Relaxed structures from a DFT study of these cases:
- a 2-atom Sb cluster on bare β-Mo2N(001)
- a single Sb adatom on bare β-Mo2N(001)
- a 3-atom Sb cluster on bare β-Mo2N(001)
- a 4-atom Sb cluster on bare β-Mo2N(001)
- a 5-atom Sb cluster on bare β-Mo2N(001)
- a 6-atom Sb cluster on bare β-Mo2N(001)

They can include metastable forms and reference structures, such as a clean host or a free molecule. Learned potentials proposed many of the starting structures, and made any amorphous part.

A slab (Mo64N32Sb4), relaxed in RPBE with the first 48 atoms held:
100
Lattice="12.0144 0 0 0 12.0144 0 0 0 24.9" pbc="T T F"
Mo 3.004 0 2
Mo 9.011 0 2
Mo 0 3.004 2
Mo 6.007 3.004 2
Mo 3.004 6.007 2
Mo 9.011 6.007 2
Mo 0 9.011 2
Mo 6.007 9.011 2
N 4.505 1.502 2.11
N 10.513 1.502 2.11
N 1.502 4.505 2.11
N 7.509 4.505 2.11
N 4.505 7.509 2.11
N 10.513 7.509 2.11
N 1.502 10.513 2.11
N 7.509 10.513 2.11
Mo 0 0 2.221
Mo 6.007 0 2.221
Mo 3.004 3.004 2.221
Mo 9.011 3.004 2.221
Mo 0 6.007 2.221
Mo 6.007 6.007 2.221
Mo 3.004 9.011 2.221
Mo 9.011 9.011 2.221
Mo 1.502 1.502 3.975
Mo 7.509 1.502 3.975
Mo 4.505 4.505 3.975
Mo 10.513 4.505 3.975
Mo 1.502 7.509 3.975
Mo 7.509 7.509 3.975
Mo 4.505 10.513 3.975
Mo 10.513 10.513 3.975
N 3.004 0 4.085
N 9.011 0 4.085
N 0 3.004 4.085
N 6.007 3.004 4.085
N 3.004 6.007 4.085
N 9.011 6.007 4.085
N 0 9.011 4.085
N 6.007 9.011 4.085
Mo 4.505 1.502 4.196
Mo 10.513 1.502 4.196
Mo 1.502 4.505 4.196
Mo 7.509 4.505 4.196
Mo 4.505 7.509 4.196
Mo 10.513 7.509 4.196
Mo 1.502 10.513 4.196
Mo 7.509 10.513 4.196
Mo 3.002 3.016 6.043
N 1.506 1.505 6.12
N 7.507 1.505 6.126
N 4.506 4.499 6.127
N 10.514 4.511 6.138
N 1.498 7.506 6.087
N 7.507 7.499 6.116
N 4.515 10.504 6.118
N 10.515 10.524 6.122
Mo 2.997 9.007 6.2
Mo 9.008 9.015 6.226
Mo 0.006 0.026 6.261
Mo 9.033 3.016 6.269
Mo 11.992 2.994 6.31
Mo 6.052 3.05 6.346
Mo 0.013 6.007 6.26
Mo 3.038 6.037 6.317
Mo 5.98 5.986 6.273
Mo 6.04 9.026 6.321
Mo 11.982 8.979 6.323
Mo 3.003 11.998 6.309
Mo 5.995 12 6.26
Mo 8.985 12.001 6.344
Mo 9.004 6.008 6.351
Mo 7.516 10.505 8.05
Mo 4.444 1.473 8.087
Mo 7.49 1.512 8.127
Mo 10.529 1.543 8.102
N 3.007 2.955 8.066
Mo 7.522 4.5 8.07
Mo 4.481 7.506 8.094
Mo 7.512 7.531 8.118
Mo 10.505 7.531 8.052
Mo 10.485 10.455 8.122
Mo 1.569 10.557 8.099
Mo 1.374 1.373 8.186
Mo 10.583 4.42 8.191
Mo 1.538 4.458 8.176
Mo 4.511 4.639 8.224
Mo 1.522 7.433 8.163
Mo 4.498 10.628 8.168
N 3.015 9.026 8.302
N 11.933 6.073 8.4
N 11.9 11.922 8.432
N 8.966 3.003 8.472
N 6.096 6.031 8.483
N 8.981 9.005 8.495
N 6.09 12.006 8.459
Sb 3 0.034 10.154
Sb 0.134 3.014 10.207
Sb 3.092 6.586 10.336
Sb 3.221 3.83 10.759

A slab (Mo64N32Sb4), relaxed in r2SCAN+rVV10 with the first 48 atoms held:
100
Lattice="12.0144 0 0 0 12.0144 0 0 0 24.9" pbc="T T F"
Mo 3.004 0 2
Mo 9.011 0 2
Mo 0 3.004 2
Mo 6.007 3.004 2
Mo 3.004 6.007 2
Mo 9.011 6.007 2
Mo 0 9.011 2
Mo 6.007 9.011 2
N 4.505 1.502 2.11
N 10.513 1.502 2.11
N 1.502 4.505 2.11
N 7.509 4.505 2.11
N 4.505 7.509 2.11
N 10.513 7.509 2.11
N 1.502 10.513 2.11
N 7.509 10.513 2.11
Mo 0 0 2.221
Mo 6.007 0 2.221
Mo 3.004 3.004 2.221
Mo 9.011 3.004 2.221
Mo 0 6.007 2.221
Mo 6.007 6.007 2.221
Mo 3.004 9.011 2.221
Mo 9.011 9.011 2.221
Mo 1.502 1.502 3.975
Mo 7.509 1.502 3.975
Mo 4.505 4.505 3.975
Mo 10.513 4.505 3.975
Mo 1.502 7.509 3.975
Mo 7.509 7.509 3.975
Mo 4.505 10.513 3.975
Mo 10.513 10.513 3.975
N 3.004 0 4.085
N 9.011 0 4.085
N 0 3.004 4.085
N 6.007 3.004 4.085
N 3.004 6.007 4.085
N 9.011 6.007 4.085
N 0 9.011 4.085
N 6.007 9.011 4.085
Mo 4.505 1.502 4.196
Mo 10.513 1.502 4.196
Mo 1.502 4.505 4.196
Mo 7.509 4.505 4.196
Mo 4.505 7.509 4.196
Mo 10.513 7.509 4.196
Mo 1.502 10.513 4.196
Mo 7.509 10.513 4.196
N 1.483 1.502 6.081
N 7.502 1.493 6.061
N 4.501 4.52 6.081
N 10.512 4.487 6.081
N 1.517 7.505 6.081
N 7.512 7.514 6.061
Mo 8.998 9.022 6.091
N 4.51 10.516 6.061
N 10.504 10.506 6.061
Mo 6.019 12.002 6.091
Mo 2.984 3.023 6.183
Mo 9.006 2.966 6.193
Mo 0.019 5.988 6.182
Mo 6.012 6.044 6.193
Mo 3.04 9.016 6.193
Mo 11.977 12.009 6.193
Mo 9.069 0.058 6.262
Mo 0.013 3.017 6.306
Mo 6.008 3.015 6.291
Mo 2.987 5.991 6.307
Mo 9.007 5.993 6.29
Mo 0.011 9.011 6.291
Mo 5.947 8.951 6.262
Mo 2.99 12.011 6.29
Mo 4.503 1.502 7.941
Mo 10.513 7.507 7.941
Mo 10.474 1.464 8.042
Mo 1.501 4.505 7.964
Mo 7.508 4.505 7.971
Mo 4.543 7.547 8.042
Mo 1.501 10.511 7.971
Mo 7.509 10.512 8.036
N 5.94 0.067 8.149
Mo 1.572 1.494 8.061
Mo 7.609 1.534 8.09
Mo 4.512 4.436 8.061
Mo 10.505 4.575 8.061
Mo 1.432 7.515 8.061
Mo 7.408 7.477 8.09
N 9.077 8.944 8.148
Mo 4.474 10.412 8.09
Mo 10.545 10.613 8.09
N 0.083 0.034 8.34
N 9.045 3.086 8.34
N 5.973 5.925 8.34
N 2.921 8.976 8.34
N 2.987 3.019 8.394
N 0.015 5.991 8.394
Sb 6.082 9.085 9.985
Sb 8.936 11.94 9.983
Sb 6.582 9.585 12.74
Sb 8.439 11.442 12.739

A slab (Mo64N32Sb4), relaxed in RPBE with the first 48 atoms held:
100
Lattice="12.0144 0 0 0 12.0144 0 0 0 24.9" pbc="T T F"
Mo 3.004 0 2
Mo 9.011 0 2
Mo 0 3.004 2
Mo 6.007 3.004 2
Mo 3.004 6.007 2
Mo 9.011 6.007 2
Mo 0 9.011 2
Mo 6.007 9.011 2
N 4.505 1.502 2.11
N 10.513 1.502 2.11
N 1.502 4.505 2.11
N 7.509 4.505 2.11
N 4.505 7.509 2.11
N 10.513 7.509 2.11
N 1.502 10.513 2.11
N 7.509 10.513 2.11
Mo 0 0 2.221
Mo 6.007 0 2.221
Mo 3.004 3.004 2.221
Mo 9.011 3.004 2.221
Mo 0 6.007 2.221
Mo 6.007 6.007 2.221
Mo 3.004 9.011 2.221
Mo 9.011 9.011 2.221
Mo 1.502 1.502 3.975
Mo 7.509 1.502 3.975
Mo 4.505 4.505 3.975
Mo 10.513 4.505 3.975
Mo 1.502 7.509 3.975
Mo 7.509 7.509 3.975
Mo 4.505 10.513 3.975
Mo 10.513 10.513 3.975
N 3.004 0 4.085
N 9.011 0 4.085
N 0 3.004 4.085
N 6.007 3.004 4.085
N 3.004 6.007 4.085
N 9.011 6.007 4.085
N 0 9.011 4.085
N 6.007 9.011 4.085
Mo 4.505 1.502 4.196
Mo 10.513 1.502 4.196
Mo 1.502 4.505 4.196
Mo 7.509 4.505 4.196
Mo 4.505 7.509 4.196
Mo 10.513 7.509 4.196
Mo 1.502 10.513 4.196
Mo 7.509 10.513 4.196
N 1.49 1.505 6.129
N 7.51 1.497 6.114
N 4.503 4.517 6.128
N 10.516 4.494 6.128
N 1.514 7.506 6.128
N 7.508 7.514 6.113
N 4.51 10.512 6.114
N 10.508 10.513 6.114
Mo 2.988 3.019 6.246
Mo 0.015 5.992 6.246
Mo 8.997 9.024 6.208
Mo 6.021 12.001 6.208
Mo 2.992 -0.001 6.344
Mo 9.056 0.045 6.318
Mo 6.008 3.015 6.344
Mo 9.009 2.973 6.261
Mo 6.009 6.038 6.261
Mo 9.01 5.995 6.344
Mo 0.012 9.011 6.344
Mo 3.035 9.013 6.261
Mo 5.962 8.966 6.317
Mo 11.984 12.012 6.261
Mo 0.013 3.016 6.353
Mo 2.991 5.995 6.353
Mo 4.495 1.513 8.043
Mo 10.524 7.498 8.043
Mo 1.551 1.5 8.133
Mo 10.473 1.463 8.136
Mo 1.502 4.505 8.058
Mo 4.507 4.456 8.133
Mo 7.509 4.505 8.065
Mo 10.511 4.555 8.133
Mo 1.452 7.511 8.133
Mo 4.545 7.548 8.136
Mo 1.502 10.513 8.065
Mo 7.586 1.513 8.171
Mo 7.433 7.498 8.171
Mo 4.494 10.436 8.171
Mo 7.509 10.513 8.167
Mo 10.524 10.589 8.171
N 5.931 0.076 8.307
N 9.087 8.935 8.306
N 0.07 0.021 8.441
N 9.032 3.073 8.441
N 5.986 5.938 8.441
N 2.934 8.989 8.441
N 2.985 3.022 8.498
N 0.019 5.989 8.498
Sb 6.066 9.07 10.13
Sb 8.952 11.956 10.13
Sb 6.567 9.571 12.957
Sb 8.451 11.454 12.957

A slab (Mo64N32Sb5), relaxed in PBEsol with the first 48 atoms held:
101
Lattice="12.0144 0 0 0 12.0144 0 0 0 24.9" pbc="T T F"
Mo 3.004 0 2
Mo 9.011 0 2
Mo 0 3.004 2
Mo 6.007 3.004 2
Mo 3.004 6.007 2
Mo 9.011 6.007 2
Mo 0 9.011 2
Mo 6.007 9.011 2
N 4.505 1.502 2.11
N 10.513 1.502 2.11
N 1.502 4.505 2.11
N 7.509 4.505 2.11
N 4.505 7.509 2.11
N 10.513 7.509 2.11
N 1.502 10.513 2.11
N 7.509 10.513 2.11
Mo 0 0 2.221
Mo 6.007 0 2.221
Mo 3.004 3.004 2.221
Mo 9.011 3.004 2.221
Mo 0 6.007 2.221
Mo 6.007 6.007 2.221
Mo 3.004 9.011 2.221
Mo 9.011 9.011 2.221
Mo 1.502 1.502 3.975
Mo 7.509 1.502 3.975
Mo 4.505 4.505 3.975
Mo 10.513 4.505 3.975
Mo 1.502 7.509 3.975
Mo 7.509 7.509 3.975
Mo 4.505 10.513 3.975
Mo 10.513 10.513 3.975
N 3.004 0 4.085
N 9.011 0 4.085
N 0 3.004 4.085
N 6.007 3.004 4.085
N 3.004 6.007 4.085
N 9.011 6.007 4.085
N 0 9.011 4.085
N 6.007 9.011 4.085
Mo 4.505 1.502 4.196
Mo 10.513 1.502 4.196
Mo 1.502 4.505 4.196
Mo 7.509 4.505 4.196
Mo 4.505 7.509 4.196
Mo 10.513 7.509 4.196
Mo 1.502 10.513 4.196
Mo 7.509 10.513 4.196
Mo 0.007 5.99 5.955
Mo 6.012 6.019 5.961
N 7.501 7.521 6.04
N 10.511 10.519 6.05
N 1.504 1.504 6.067
N 7.517 1.5 6.067
N 4.511 4.515 6.052
N 10.504 4.511 6.055
N 1.492 7.507 6.066
Mo 8.981 9.029 6.14
N 4.502 10.494 6.06
Mo 0.013 0.011 6.162
Mo 3.026 2.988 6.165
Mo 6.001 2.997 6.225
Mo 9.03 3 6.192
Mo 11.963 2.97 6.241
Mo 3.028 6.041 6.211
Mo 9.018 6.039 6.235
Mo 2.986 8.979 6.199
Mo 6.034 12.012 6.157
Mo 0.034 9.037 6.257
Mo 6.055 9.048 6.269
Mo 2.977 11.963 6.252
Mo 8.986 11.984 6.256
Mo 10.547 7.515 7.928
Mo 4.577 1.494 7.99
Mo 10.571 1.532 8.017
Mo 1.488 4.495 7.988
Mo 7.429 4.494 7.993
N 0.024 5.993 7.956
N 5.985 5.973 7.976
Mo 4.506 7.416 8.03
Mo 1.507 10.529 7.966
Mo 4.501 10.514 8.027
Mo 7.522 10.529 7.965
Mo 10.517 10.491 8.014
Mo 1.407 1.518 8.072
Mo 7.436 1.592 8.08
Mo 4.35 4.369 8.069
Mo 10.447 4.41 8.081
Mo 1.66 7.534 8.107
Mo 7.642 7.586 8.06
N 2.977 2.854 8.254
N 9 2.944 8.303
N 9.044 9.062 8.342
N 12 11.949 8.316
N 6.039 11.956 8.303
N 3.031 9.105 8.355
Sb 0.035 3.123 10.003
Sb 5.991 3.112 10.002
Sb 3.041 5.953 10.059
Sb 11.675 6.503 10.219
Sb 6.378 6.514 10.251

A slab (Mo64N32Sb5), relaxed in PBEsol with the first 48 atoms held:
101
Lattice="12.0144 0 0 0 12.0144 0 0 0 24.9" pbc="T T F"
Mo 3.004 0 2
Mo 9.011 0 2
Mo 0 3.004 2
Mo 6.007 3.004 2
Mo 3.004 6.007 2
Mo 9.011 6.007 2
Mo 0 9.011 2
Mo 6.007 9.011 2
N 4.505 1.502 2.11
N 10.513 1.502 2.11
N 1.502 4.505 2.11
N 7.509 4.505 2.11
N 4.505 7.509 2.11
N 10.513 7.509 2.11
N 1.502 10.513 2.11
N 7.509 10.513 2.11
Mo 0 0 2.221
Mo 6.007 0 2.221
Mo 3.004 3.004 2.221
Mo 9.011 3.004 2.221
Mo 0 6.007 2.221
Mo 6.007 6.007 2.221
Mo 3.004 9.011 2.221
Mo 9.011 9.011 2.221
Mo 1.502 1.502 3.975
Mo 7.509 1.502 3.975
Mo 4.505 4.505 3.975
Mo 10.513 4.505 3.975
Mo 1.502 7.509 3.975
Mo 7.509 7.509 3.975
Mo 4.505 10.513 3.975
Mo 10.513 10.513 3.975
N 3.004 0 4.085
N 9.011 0 4.085
N 0 3.004 4.085
N 6.007 3.004 4.085
N 3.004 6.007 4.085
N 9.011 6.007 4.085
N 0 9.011 4.085
N 6.007 9.011 4.085
Mo 4.505 1.502 4.196
Mo 10.513 1.502 4.196
Mo 1.502 4.505 4.196
Mo 7.509 4.505 4.196
Mo 4.505 7.509 4.196
Mo 10.513 7.509 4.196
Mo 1.502 10.513 4.196
Mo 7.509 10.513 4.196
Mo 0.012 5.99 5.922
Mo 6.016 6.024 5.94
N 7.5 7.524 6.043
N 10.513 10.52 6.049
N 1.503 1.505 6.069
N 7.517 1.501 6.069
N 4.514 4.518 6.052
N 10.507 4.516 6.057
N 1.492 7.507 6.065
Mo 8.987 9.023 6.145
N 4.503 10.496 6.058
Mo 0.013 0.012 6.164
Mo 3.021 2.989 6.168
Mo 5.998 3.001 6.228
Mo 9.025 2.999 6.191
Mo 11.959 2.973 6.244
Mo 3.03 6.044 6.211
Mo 9.025 6.043 6.236
Mo 2.99 8.977 6.198
Mo 6.035 12.012 6.157
Mo 0.034 9.037 6.262
Mo 6.056 9.052 6.271
Mo 2.978 11.965 6.253
Mo 8.988 11.984 6.259
N 0.022 5.994 7.921
Mo 10.556 7.5 7.922
Mo 4.576 1.496 7.981
Mo 10.574 1.528 8.009
Mo 1.478 4.505 7.985
Mo 7.428 4.501 7.982
N 5.987 5.974 7.954
Mo 4.515 7.416 8.022
Mo 1.51 10.535 7.96
Mo 4.502 10.518 8.024
Mo 7.524 10.53 7.959
Mo 10.515 10.49 8.01
Mo 1.406 1.52 8.07
Mo 7.432 1.595 8.078
Mo 4.342 4.367 8.065
Mo 10.433 4.402 8.077
Mo 1.664 7.54 8.101
Mo 7.644 7.589 8.06
N 2.976 2.854 8.257
N 8.997 2.938 8.304
N 9.049 9.059 8.35
N 12.001 11.947 8.323
N 6.04 11.955 8.308
N 3.032 9.108 8.354
Sb 0.031 3.137 10.006
Sb 5.995 3.133 10.001
Sb 3.05 5.96 10.055
Sb 11.708 6.438 10.213
Sb 6.368 6.503 10.246

A slab (Mo64N32Sb5), relaxed in PBEsol with the first 48 atoms held:
101
Lattice="12.0144 0 0 0 12.0144 0 0 0 24.9" pbc="T T F"
Mo 3.004 0 2
Mo 9.011 0 2
Mo 0 3.004 2
Mo 6.007 3.004 2
Mo 3.004 6.007 2
Mo 9.011 6.007 2
Mo 0 9.011 2
Mo 6.007 9.011 2
N 4.505 1.502 2.11
N 10.513 1.502 2.11
N 1.502 4.505 2.11
N 7.509 4.505 2.11
N 4.505 7.509 2.11
N 10.513 7.509 2.11
N 1.502 10.513 2.11
N 7.509 10.513 2.11
Mo 0 0 2.221
Mo 6.007 0 2.221
Mo 3.004 3.004 2.221
Mo 9.011 3.004 2.221
Mo 0 6.007 2.221
Mo 6.007 6.007 2.221
Mo 3.004 9.011 2.221
Mo 9.011 9.011 2.221
Mo 1.502 1.502 3.975
Mo 7.509 1.502 3.975
Mo 4.505 4.505 3.975
Mo 10.513 4.505 3.975
Mo 1.502 7.509 3.975
Mo 7.509 7.509 3.975
Mo 4.505 10.513 3.975
Mo 10.513 10.513 3.975
N 3.004 0 4.085
N 9.011 0 4.085
N 0 3.004 4.085
N 6.007 3.004 4.085
N 3.004 6.007 4.085
N 9.011 6.007 4.085
N 0 9.011 4.085
N 6.007 9.011 4.085
Mo 4.505 1.502 4.196
Mo 10.513 1.502 4.196
Mo 1.502 4.505 4.196
Mo 7.509 4.505 4.196
Mo 4.505 7.509 4.196
Mo 10.513 7.509 4.196
Mo 1.502 10.513 4.196
Mo 7.509 10.513 4.196
N 7.513 1.504 6.048
N 10.512 4.504 6.044
N 1.51 7.511 6.047
N 1.49 1.494 6.07
N 4.496 4.505 6.06
Mo 6 6.014 6.148
Mo 12.008 6.002 6.132
N 7.513 7.513 6.052
N 4.512 10.505 6.054
N 10.514 10.513 6.057
Mo 6.01 12.009 6.133
Mo 11.989 12.013 6.061
Mo 3.009 0.006 6.241
Mo 0.029 3.045 6.226
Mo 2.983 2.99 6.176
Mo 6.038 3.036 6.25
Mo 9.024 2.989 6.172
Mo 3.033 9.009 6.157
Mo 5.99 8.98 6.246
Mo 9.027 9.034 6.159
Mo 11.982 8.969 6.244
Mo 8.987 11.993 6.244
Mo 3.021 6.03 6.263
Mo 9.005 6.005 6.254
Mo 7.486 4.514 7.938
Mo 4.513 7.506 7.941
Mo 10.52 7.505 7.936
Mo 4.478 1.438 7.985
Mo 1.469 4.506 7.96
Mo 4.561 4.53 8.023
Mo 7.491 7.482 8.016
Mo 1.481 7.554 8.012
Mo 7.515 10.543 7.967
Mo 1.548 10.569 7.966
Mo 7.583 1.486 8.06
Mo 10.579 1.453 8.128
Mo 1.632 1.629 8.094
Mo 10.544 4.456 8.054
Mo 10.366 10.438 8.064
Mo 4.409 10.543 8.062
N 0.028 11.968 8.081
N 6.01 12.006 8.211
N 3.1 3.103 8.286
N 8.945 3.083 8.27
N 6.006 6.028 8.344
N 11.999 6.065 8.253
N 3.021 8.944 8.298
N 8.966 8.916 8.309
Sb 0.069 3.214 9.995
Sb 2.956 12.012 9.973
Sb 8.886 11.965 9.993
Sb 11.545 0.421 10.97
Sb 11.583 2.648 12.646

A slab (Mo64N32Sb5, net moment 0.2 μB), relaxed in r2SCAN+rVV10 with the first 48 atoms held:
101
Lattice="12.0144 0 0 0 12.0144 0 0 0 24.9" pbc="T T F"
Mo 3.004 0 2
Mo 9.011 0 2
Mo 0 3.004 2
Mo 6.007 3.004 2
Mo 3.004 6.007 2
Mo 9.011 6.007 2
Mo 0 9.011 2
Mo 6.007 9.011 2
N 4.505 1.502 2.11
N 10.513 1.502 2.11
N 1.502 4.505 2.11
N 7.509 4.505 2.11
N 4.505 7.509 2.11
N 10.513 7.509 2.11
N 1.502 10.513 2.11
N 7.509 10.513 2.11
Mo 0 0 2.221
Mo 6.007 0 2.221
Mo 3.004 3.004 2.221
Mo 9.011 3.004 2.221
Mo 0 6.007 2.221
Mo 6.007 6.007 2.221
Mo 3.004 9.011 2.221
Mo 9.011 9.011 2.221
Mo 1.502 1.502 3.975
Mo 7.509 1.502 3.975
Mo 4.505 4.505 3.975
Mo 10.513 4.505 3.975
Mo 1.502 7.509 3.975
Mo 7.509 7.509 3.975
Mo 4.505 10.513 3.975
Mo 10.513 10.513 3.975
N 3.004 0 4.085
N 9.011 0 4.085
N 0 3.004 4.085
N 6.007 3.004 4.085
N 3.004 6.007 4.085
N 9.011 6.007 4.085
N 0 9.011 4.085
N 6.007 9.011 4.085
Mo 4.505 1.502 4.196
Mo 10.513 1.502 4.196
Mo 1.502 4.505 4.196
Mo 7.509 4.505 4.196
Mo 4.505 7.509 4.196
Mo 10.513 7.509 4.196
Mo 1.502 10.513 4.196
Mo 7.509 10.513 4.196
Mo 0.012 5.991 5.903
Mo 6.014 6.023 5.917
N 1.51 1.508 6.087
N 7.521 1.501 6.086
N 4.522 4.525 6.071
N 10.514 4.523 6.079
N 1.484 7.498 6.091
N 7.493 7.518 6.061
N 4.497 10.488 6.075
N 10.514 10.52 6.062
Mo 0.013 0.017 6.187
Mo 3.028 2.993 6.183
Mo 9.03 3 6.213
Mo 3.037 6.05 6.239
Mo 2.99 8.967 6.223
Mo 8.985 9.025 6.152
Mo 6.035 12.011 6.172
Mo 5.998 3 6.255
Mo 11.948 2.963 6.272
Mo 9.025 6.046 6.269
Mo 0.032 9.036 6.296
Mo 6.06 9.055 6.304
Mo 2.971 11.954 6.283
Mo 8.987 11.98 6.293
N 0.034 5.984 7.925
Mo 10.565 7.492 7.938
Mo 4.575 1.49 8.003
Mo 10.569 1.529 8.037
Mo 1.476 4.502 8
Mo 7.414 4.507 8.013
N 5.979 5.965 7.95
Mo 1.508 10.533 7.982
Mo 7.522 10.53 7.979
Mo 10.511 10.484 8.036
Mo 1.379 1.511 8.102
Mo 7.413 1.605 8.112
Mo 4.32 4.347 8.092
Mo 10.418 4.388 8.112
Mo 4.526 7.399 8.053
Mo 1.685 7.539 8.142
Mo 7.662 7.596 8.092
Mo 4.497 10.524 8.054
N 2.96 2.825 8.282
N 8.986 2.923 8.341
N 6.042 11.95 8.349
N 3.041 9.122 8.405
N 9.055 9.062 8.391
N 11.986 11.931 8.374
Sb 5.99 3.14 10.047
Sb 0.031 3.162 10.049
Sb 3.061 5.951 10.093
Sb 11.644 6.528 10.262
Sb 6.429 6.578 10.308

A slab (Mo64N32Sb5), relaxed in RPBE with the first 48 atoms held:
101
Lattice="12.0144 0 0 0 12.0144 0 0 0 24.9" pbc="T T F"
Mo 3.004 0 2
Mo 9.011 0 2
Mo 0 3.004 2
Mo 6.007 3.004 2
Mo 3.004 6.007 2
Mo 9.011 6.007 2
Mo 0 9.011 2
Mo 6.007 9.011 2
N 4.505 1.502 2.11
N 10.513 1.502 2.11
N 1.502 4.505 2.11
N 7.509 4.505 2.11
N 4.505 7.509 2.11
N 10.513 7.509 2.11
N 1.502 10.513 2.11
N 7.509 10.513 2.11
Mo 0 0 2.221
Mo 6.007 0 2.221
Mo 3.004 3.004 2.221
Mo 9.011 3.004 2.221
Mo 0 6.007 2.221
Mo 6.007 6.007 2.221
Mo 3.004 9.011 2.221
Mo 9.011 9.011 2.221
Mo 1.502 1.502 3.975
Mo 7.509 1.502 3.975
Mo 4.505 4.505 3.975
Mo 10.513 4.505 3.975
Mo 1.502 7.509 3.975
Mo 7.509 7.509 3.975
Mo 4.505 10.513 3.975
Mo 10.513 10.513 3.975
N 3.004 0 4.085
N 9.011 0 4.085
N 0 3.004 4.085
N 6.007 3.004 4.085
N 3.004 6.007 4.085
N 9.011 6.007 4.085
N 0 9.011 4.085
N 6.007 9.011 4.085
Mo 4.505 1.502 4.196
Mo 10.513 1.502 4.196
Mo 1.502 4.505 4.196
Mo 7.509 4.505 4.196
Mo 4.505 7.509 4.196
Mo 10.513 7.509 4.196
Mo 1.502 10.513 4.196
Mo 7.509 10.513 4.196
Mo 0.014 5.989 5.99
Mo 6.011 6.019 6.011
N 1.502 1.505 6.14
N 7.518 1.503 6.139
N 4.508 4.511 6.102
N 10.505 4.511 6.111
N 1.492 7.51 6.122
N 7.5 7.521 6.095
N 4.5 10.496 6.127
N 10.511 10.519 6.113
Mo 8.992 9.011 6.228
Mo 0.008 0.015 6.259
Mo 6.029 0.005 6.255
Mo 3.021 2.995 6.263
Mo 6.007 3.002 6.303
Mo 9.025 3.003 6.289
Mo 11.968 2.973 6.32
Mo 3.029 6.042 6.279
Mo 9.025 6.04 6.312
Mo 0.021 9.027 6.345
Mo 2.996 8.967 6.293
Mo 2.975 11.965 6.337
Mo 8.986 11.984 6.344
Mo 6.045 9.046 6.351
N 0.03 5.991 8.01
N 5.984 5.974 8.043
Mo 4.574 1.499 8.107
Mo 10.569 1.53 8.135
Mo 1.485 4.503 8.105
Mo 7.431 4.511 8.106
Mo 10.559 7.486 8.051
Mo 1.507 10.532 8.073
Mo 4.504 10.521 8.129
Mo 7.523 10.529 8.07
Mo 10.511 10.49 8.112
Mo 1.398 1.522 8.181
Mo 7.422 1.603 8.195
Mo 4.361 4.383 8.165
Mo 10.455 4.413 8.181
Mo 4.517 7.414 8.153
Mo 1.654 7.523 8.211
Mo 7.625 7.58 8.168
N 2.979 2.858 8.389
N 9.001 2.947 8.442
N 9.046 9.05 8.487
N 3.031 9.11 8.5
N 11.995 11.943 8.48
N 6.04 11.954 8.465
Sb 0.029 3.186 10.218
Sb 5.997 3.172 10.207
Sb 3.059 5.953 10.251
Sb 11.645 6.509 10.466
Sb 6.437 6.616 10.497

A slab (Mo64N32Sb5), relaxed in RPBE with the first 48 atoms held:
101
Lattice="12.0144 0 0 0 12.0144 0 0 0 24.9" pbc="T T F"
Mo 3.004 0 2
Mo 9.011 0 2
Mo 0 3.004 2
Mo 6.007 3.004 2
Mo 3.004 6.007 2
Mo 9.011 6.007 2
Mo 0 9.011 2
Mo 6.007 9.011 2
N 4.505 1.502 2.11
N 10.513 1.502 2.11
N 1.502 4.505 2.11
N 7.509 4.505 2.11
N 4.505 7.509 2.11
N 10.513 7.509 2.11
N 1.502 10.513 2.11
N 7.509 10.513 2.11
Mo 0 0 2.221
Mo 6.007 0 2.221
Mo 3.004 3.004 2.221
Mo 9.011 3.004 2.221
Mo 0 6.007 2.221
Mo 6.007 6.007 2.221
Mo 3.004 9.011 2.221
Mo 9.011 9.011 2.221
Mo 1.502 1.502 3.975
Mo 7.509 1.502 3.975
Mo 4.505 4.505 3.975
Mo 10.513 4.505 3.975
Mo 1.502 7.509 3.975
Mo 7.509 7.509 3.975
Mo 4.505 10.513 3.975
Mo 10.513 10.513 3.975
N 3.004 0 4.085
N 9.011 0 4.085
N 0 3.004 4.085
N 6.007 3.004 4.085
N 3.004 6.007 4.085
N 9.011 6.007 4.085
N 0 9.011 4.085
N 6.007 9.011 4.085
Mo 4.505 1.502 4.196
Mo 10.513 1.502 4.196
Mo 1.502 4.505 4.196
Mo 7.509 4.505 4.196
Mo 4.505 7.509 4.196
Mo 10.513 7.509 4.196
Mo 1.502 10.513 4.196
Mo 7.509 10.513 4.196
N 1.491 1.495 6.134
N 7.509 1.502 6.107
N 4.496 4.501 6.126
N 10.508 4.505 6.098
N 1.508 7.507 6.117
N 7.518 7.514 6.118
N 4.513 10.511 6.123
N 10.516 10.516 6.118
Mo 11.992 0.003 6.198
Mo 9.026 2.979 6.243
Mo 6.004 6.01 6.232
Mo 12.009 5.99 6.242
Mo 3.029 9.019 6.247
Mo 9.029 9.038 6.246
Mo 6.014 12.011 6.245
Mo 3.006 0 6.331
Mo 0.025 3.046 6.307
Mo 2.98 2.985 6.271
Mo 6.036 3.035 6.329
Mo 3.018 6.022 6.346
Mo 9.013 6.007 6.341
Mo 5.997 8.982 6.328
Mo 11.988 8.973 6.326
Mo 8.986 11.994 6.321
Mo 7.493 4.508 8.048
Mo 4.469 1.439 8.114
Mo 1.482 4.492 8.089
Mo 4.572 4.527 8.127
Mo 1.484 7.547 8.118
Mo 4.519 7.507 8.051
Mo 7.492 7.481 8.119
Mo 10.525 7.516 8.054
Mo 7.528 10.533 8.102
Mo 1.552 10.571 8.107
Mo 7.569 1.45 8.164
Mo 10.534 1.489 8.212
Mo 1.605 1.603 8.212
Mo 10.583 4.463 8.161
Mo 4.409 10.543 8.179
Mo 10.382 10.476 8.171
N 0.021 11.976 8.261
N 3.097 3.097 8.423
N 8.952 3.075 8.373
N -0.001 6.064 8.426
N 3.021 8.936 8.446
N 8.979 8.921 8.447
N 6.011 11.993 8.373
N 6.014 6.026 8.499
Sb 2.976 0.001 10.175
Sb 0.035 3.165 10.213
Sb 8.951 11.994 10.188
Sb 11.553 0.509 11.578
Sb 11.635 2.87 13.007
